Relaxed structures: Fm-3m NaCl(100) on P63/mmc CaIn2P2(10-12)

5 cells of NaCl(100) on 1 of CaIn2P2(10-12), with [011] along [1-210]; the film is strained by +2.8% and −4.4% in the plane and +0.4% along its normal. The learned potential PET-MAD placed the film on the substrate, for up to three pairs of terminations. DFT then relaxed up to 6 Å on each side of the interface, with the rest of the substrate held and the rest of the film rigid, and the same atoms of each slab alone.

The interface (14 Ca, 35 Cl, 28 In, 35 Na and 28 P atoms), relaxed in r2SCAN+rVV10:
140
Lattice="4.0356 0 0 0 18.7719 0 0 0 56" pbc="T T F"
P 2.023 17.824 7.33
In 4.03 7.144 8.298
P 2.013 8.805 8.409
In 0 4.216 8.587
In 0.004 17.113 8.629
Ca 2.018 1.419 8.852
Ca 4.032 10.98 8.876
P 2.014 12.928 9.246
In 4.032 14.495 9.722
P 2.016 4.06 10.353
P 0.001 0.297 10.602
In 2.017 8.622 11.055
P 4.035 10.131 11.694
Ca 0 2.843 12.034
In 2.018 6.008 12.015
Ca 2.016 12.33 12.034
In 2.018 18.45 12.078
P 4.035 14.38 12.49
In 2.018 15.885 13.139
P 0 5.407 13.577
P 2.018 1.653 13.828
In 0 9.946 14.266
P 2.018 11.472 14.909
In 0 0.994 15.348
Ca 2.018 4.181 15.325
In 0 7.367 15.301
Ca 0 13.566 15.325
P 2.018 15.66 15.74
In 0 17.186 16.383
P 2.018 6.708 16.821
P 0 2.954 17.072
In 2.018 11.248 17.51
P 0 12.774 18.153
In 2.018 8.668 18.545
In 2.018 2.296 18.591
Ca 0 5.482 18.568
Ca 2.018 14.868 18.568
P 0 16.962 18.983
In 2.018 18.488 19.626
P 0 8.01 20.064
P 2.018 4.255 20.315
In 0 12.549 20.754
P 2.018 14.075 21.397
In 0 3.597 21.835
Ca 2.018 6.783 21.812
In 0 9.969 21.789
Ca 0 16.169 21.812
P 2.018 18.263 22.227
In 0 1.017 22.87
P 2.018 9.311 23.308
P 0 5.557 23.559
In 2.018 13.851 23.997
P 0 15.356 24.661
In 2.018 4.867 25.044
Ca 4.035 8.175 24.954
In 2.018 11.299 24.989
Ca 2.017 17.367 25.156
P 4.034 0.79 25.512
In 2.016 2.269 26.096
P 0 10.614 26.438
P 2.016 6.963 26.816
In 4.034 15.147 27.369
P 2.016 16.703 28.006
In 4.033 6.084 28.062
Ca 2.018 9.638 28.085
In 4.034 12.562 28.408
Ca 4.034 18.594 28.415
P 2.015 2.036 28.772
In 4.033 3.509 28.999
P 2.016 11.8 29.671
Cl 4.025 7.645 30.459
Na 2.013 16.617 31.058
Cl 4.031 18.751 31.383
Na 2.009 5.883 31.592
Na 2.012 1.782 31.755
Cl 4.028 3.943 31.762
Na 2.014 9.889 31.763
Cl 4.031 15.097 31.956
Na 2.013 13.22 32.053
Cl 4.031 11.311 32.471
Cl 2.01 5.846 34.441
Na 4.028 0.071 34.636
Cl 2.01 2.055 34.573
Na 4.028 3.913 34.656
Na 4.029 15.218 34.667
Cl 2.011 9.448 34.806
Cl 2.011 17.112 34.755
Na 4.028 7.735 34.85
Cl 2.011 13.356 34.886
Na 4.028 11.498 34.954
Cl 4.028 0.172 37.557
Na 2.01 2.05 37.557
Cl 4.028 3.927 37.557
Na 2.01 5.804 37.557
Cl 4.028 7.681 37.557
Na 2.01 9.558 37.557
Cl 4.028 11.435 37.557
Na 2.01 13.313 37.557
Cl 4.028 15.19 37.557
Na 2.01 17.067 37.557
Na 4.028 0.172 40.345
Cl 2.01 2.05 40.345
Na 4.028 3.927 40.345
Cl 2.01 5.804 40.345
Na 4.028 7.681 40.345
Cl 2.01 9.558 40.345
Na 4.028 11.435 40.345
Cl 2.01 13.313 40.345
Na 4.028 15.19 40.345
Cl 2.01 17.067 40.345
Cl 4.028 0.172 43.133
Na 2.01 2.05 43.133
Cl 4.028 3.927 43.133
Na 2.01 5.804 43.133
Cl 4.028 7.681 43.133
Na 2.01 9.558 43.133
Cl 4.028 11.435 43.133
Na 2.01 13.313 43.133
Cl 4.028 15.19 43.133
Na 2.01 17.067 43.133
Na 0.002 0.178 45.937
Cl 2.013 2.051 45.907
Na 0.002 3.933 45.937
Cl 2.013 5.805 45.907
Na 0.002 7.687 45.937
Cl 2.013 9.559 45.907
Na 0.002 11.442 45.937
Cl 2.013 13.314 45.907
Na 0.002 15.196 45.937
Cl 2.013 17.068 45.907
Na 2.012 2.05 48.651
Na 2.012 5.804 48.651
Na 2.012 9.559 48.651
Na 2.012 13.313 48.651
Na 2.012 17.067 48.651
Cl 4.03 0.171 48.76
Cl 4.03 3.925 48.76
Cl 4.03 7.68 48.76
Cl 4.03 11.434 48.76
Cl 4.03 15.189 48.76

The strained slab of Fm-3m NaCl(100) alone (35 Cl and 35 Na atoms), relaxed in r2SCAN+rVV10:
70
Lattice="4.0356 0 0 0 18.7719 0 0 0 30.24" pbc="T T F"
Cl 4.028 0.216 6.713
Cl 4.028 3.969 6.713
Cl 4.027 7.724 6.706
Cl 4.023 11.478 6.71
Cl 4.026 15.233 6.711
Na 2.011 2.093 6.821
Na 2.011 5.847 6.82
Na 2.01 9.6 6.818
Na 2.011 13.359 6.819
Na 2.01 17.112 6.822
Na 4.024 0.214 9.522
Na 4.024 3.969 9.524
Na 4.026 7.722 9.521
Na 4.025 11.475 9.51
Na 4.027 15.23 9.525
Cl 2.006 2.09 9.559
Cl 2.008 5.846 9.557
Cl 2.008 9.6 9.555
Cl 2.007 13.354 9.555
Cl 2.009 17.108 9.558
Cl 4.025 0.216 12.332
Na 2.008 2.094 12.332
Cl 4.025 3.971 12.332
Na 2.008 5.848 12.332
Cl 4.025 7.725 12.332
Na 2.008 9.602 12.332
Cl 4.025 11.479 12.332
Na 2.008 13.357 12.332
Cl 4.025 15.234 12.332
Na 2.008 17.111 12.332
Na 4.025 0.216 15.12
Cl 2.008 2.094 15.12
Na 4.025 3.971 15.12
Cl 2.008 5.848 15.12
Na 4.025 7.725 15.12
Cl 2.008 9.602 15.12
Na 4.025 11.479 15.12
Cl 2.008 13.357 15.12
Na 4.025 15.234 15.12
Cl 2.008 17.111 15.12
Cl 4.025 0.216 17.908
Na 2.008 2.094 17.908
Cl 4.025 3.971 17.908
Na 2.008 5.848 17.908
Cl 4.025 7.725 17.908
Na 2.008 9.602 17.908
Cl 4.025 11.479 17.908
Na 2.008 13.357 17.908
Cl 4.025 15.234 17.908
Na 2.008 17.111 17.908
Na 4.035 0.222 20.712
Cl 2.01 2.095 20.682
Na 4.035 3.977 20.712
Cl 2.01 5.849 20.682
Na 4.035 7.731 20.712
Cl 2.01 9.603 20.682
Na 4.035 11.486 20.712
Cl 2.01 13.358 20.682
Na 4.035 15.24 20.712
Cl 2.01 17.112 20.682
Na 2.01 2.094 23.425
Na 2.01 5.848 23.425
Na 2.01 9.602 23.425
Na 2.01 13.357 23.425
Na 2.01 17.111 23.425
Cl 4.027 0.215 23.534
Cl 4.027 3.969 23.534
Cl 4.027 7.724 23.534
Cl 4.027 11.478 23.534
Cl 4.027 15.232 23.534

The interface (14 Ca, 35 Cl, 28 In, 35 Na and 28 P atoms), relaxed in r2SCAN+rVV10:
140
Lattice="4.0356 0 0 0 18.7719 0 0 0 56" pbc="T T F"
P 0.005 2.647 7.053
In 4.031 7.248 8.325
P 2.013 8.862 8.459
In 0 4.469 8.723
Ca 2.023 1.635 8.802
Ca 4.029 10.947 8.944
In 0.078 17.131 8.976
P 2.01 12.934 9.281
In 4.025 14.388 9.882
P 2.019 4.11 10.402
P 0.002 0.347 10.649
In 2.016 8.629 11.118
P 4.033 10.149 11.748
Ca 0.002 2.883 12.106
In 2.017 6.033 12.102
Ca 2.014 12.28 12.12
In 2.02 18.455 12.161
P 4.034 14.369 12.556
In 2.018 15.885 13.204
P 0 5.407 13.642
P 2.018 1.653 13.893
In 0 9.946 14.331
P 2.018 11.472 14.974
In 0 0.994 15.412
Ca 2.018 4.181 15.389
In 0 7.367 15.366
Ca 0 13.566 15.389
P 2.018 15.66 15.804
In 0 17.186 16.447
P 2.018 6.708 16.886
P 0 2.954 17.137
In 2.018 11.248 17.575
P 0 12.774 18.218
Ca 0 5.482 18.633
In 2.018 8.668 18.61
Ca 2.018 14.868 18.633
In 2.018 2.296 18.656
P 0 16.962 19.048
In 2.018 18.488 19.691
P 0 8.01 20.129
P 2.018 4.255 20.38
In 0 12.549 20.818
P 2.018 14.075 21.461
In 0 3.597 21.899
Ca 2.018 6.783 21.876
In 0 9.969 21.853
Ca 0 16.169 21.876
P 2.018 18.263 22.291
In 0 1.017 22.934
P 2.018 9.311 23.373
P 0 5.557 23.624
In 2.018 13.851 24.062
P 0.014 15.325 24.787
In 1.984 11.275 25.036
In 2.016 4.879 25.129
Ca 4.017 8.075 25.112
Ca 2.054 17.452 25.22
P 0.036 0.778 25.563
In 2.058 2.299 26.171
P 4.003 10.749 26.566
P 2 6.845 26.785
In 0.133 15.327 27.475
P 2.123 16.759 28.107
Ca 1.965 9.429 28.163
In 3.214 12.692 28.242
In 4.013 6.494 28.44
Ca 0.084 0.021 28.568
P 2.083 2.178 28.805
In 0.068 3.755 29.103
P 3.983 8.573 29.804
Na 2.156 16.427 31.319
Cl 0.121 18.468 31.377
Na 2.148 1.533 31.881
Cl 0.143 3.464 31.92
Cl 0.148 14.709 31.913
Na 2.151 9.044 32.125
Cl 0.164 11.031 32.223
Na 2.175 12.824 32.198
Na 2.207 5.392 32.303
Cl 0.201 7.059 32.516
Cl 2.185 1.523 34.701
Na 0.17 14.741 34.805
Cl 2.185 16.625 34.793
Na 0.173 3.416 34.939
Na 0.175 10.97 34.947
Na 0.167 18.404 34.901
Cl 2.196 5.222 35.021
Cl 2.195 9.089 34.995
Cl 2.189 12.889 34.956
Na 0.177 7.224 35.094
Na 2.191 1.56 37.734
Cl 0.173 3.438 37.734
Na 2.191 5.315 37.734
Cl 0.173 7.192 37.734
Na 2.191 9.069 37.734
Cl 0.173 10.946 37.734
Na 2.191 12.824 37.734
Cl 0.173 14.701 37.734
Na 2.191 16.578 37.734
Cl 0.173 18.455 37.734
Cl 2.191 1.56 40.522
Na 0.173 3.438 40.522
Cl 2.191 5.315 40.522
Na 0.173 7.192 40.522
Cl 2.191 9.069 40.522
Na 0.173 10.946 40.522
Cl 2.191 12.824 40.522
Na 0.173 14.701 40.522
Cl 2.191 16.578 40.522
Na 0.173 18.455 40.522
Na 2.191 1.56 43.31
Cl 0.173 3.438 43.31
Na 2.191 5.315 43.31
Cl 0.173 7.192 43.31
Na 2.191 9.069 43.31
Cl 0.173 10.946 43.31
Na 2.191 12.824 43.31
Cl 0.173 14.701 43.31
Na 2.191 16.578 43.31
Cl 0.173 18.455 43.31
Cl 2.193 1.562 46.084
Na 0.183 3.444 46.114
Cl 2.193 5.316 46.084
Na 0.183 7.198 46.114
Cl 2.193 9.07 46.084
Na 0.183 10.953 46.114
Cl 2.193 12.825 46.084
Na 0.183 14.707 46.114
Cl 2.193 16.579 46.084
Na 0.183 18.461 46.114
Na 2.193 1.561 48.828
Na 2.193 5.315 48.828
Na 2.193 9.069 48.828
Na 2.193 12.824 48.828
Na 2.193 16.578 48.828
Cl 0.175 3.436 48.937
Cl 0.175 7.191 48.937
Cl 0.175 10.945 48.937
Cl 0.175 14.7 48.937
Cl 0.175 18.454 48.937
